Computed properties of GeSbS3 (R-3)

This crystal was built from SiBiSe3 (R-3; itself a constructed crystal) by replacing Si by Ge, then replacing Bi by Sb, then replacing Se by S.

How was it computed?
rVV10: plane-wave DFT (our DFT code), gave the structure
HSE06+D3(BJ): hybrid DFT (VASP), relaxed for itself
SevenNet-l3i5+D3(BJ): machine-learned potential, relaxed for itself

Computing times, on virtual CPUs of a shared AMD EPYC server
Method | k-points | One run
rVV10 (our DFT code) | 4×4×4 | 17 s on 1 CPU
r2SCAN+D3(BJ) (VASP) | 4×4×4 | not given
HSEsol (VASP) | 3×3×3 | not given
HSE06+D3(BJ) (VASP) | 3×3×3 | not given
SevenNet-l3i5+D3(BJ) | n/a | under 1 s on 1 CPU
One run is the wall time to compute the 10-atom cell from scratch, at fixed geometry with those k-points, plus any analysis of its bands, orbitals and charges, which differs between methods. Semilocal runs correct the energies, forces and stresses of HSE06+D3(BJ) (VASP) for a coarse k-mesh, and a single run's time leaves them out.

Spin-orbit coupling is left out of the properties listed below, though the crystal holds Sb. The formation energy's elemental references include the S8 molecule. HSE06+D3(BJ) (VASP): In tests on layered crystals, this functional made a layer's own lattice about 1% too small, and put the layers about 3% too close. The HSE06+D3(BJ) k-mesh is coarse, which can put its gap about 0.1 eV off. The geometry comes from the rVV10 functional, which tends to make lattice constants too large, by up to about 3%. A review of the runs doubts the formation energy, as the reference from which the result counts may be unsound.

What does the calculation predict?
Property | Method and value
Band gap (eV) | rVV10 gives 0.32, HSE06+D3(BJ) gives 1.03
Formation energy (eV/atom) | rVV10 gives −0.363, HSE06+D3(BJ) gives −0.337, SevenNet-l3i5+D3(BJ) gives −0.360
Volume per atom (Å³) | rVV10 gives 24.53, HSE06+D3(BJ) gives 22.56, SevenNet-l3i5+D3(BJ) gives 22.76
Bulk modulus (GPa) | SevenNet-l3i5+D3(BJ) gives 31
Harmonic-mean electron mass (m_e) | rVV10 gives 0.155, HSE06+D3(BJ) gives 0.211

In rVV10 the gap is direct; the valence edge is mainly S p.

What is known of its stability?
At 0 K, rVV10 finds a vibration that is very soft or unstable, though local-orbital LDA in the program CP2K finds no imaginary vibration at the zone centre.

Where are the atoms?
{"space_group": "R-3 (No. 148, hexagonal axes)", "abc_angstrom": [6.62, 6.62, 19.386], "angles": [90, 90, 120], "sites": [["Ge", "6c", 0, 0, 0.438], ["S", "18f", 0.0016, 0.3339, 0.2593], ["Sb", "6c", 0, 0, 0.1662]]}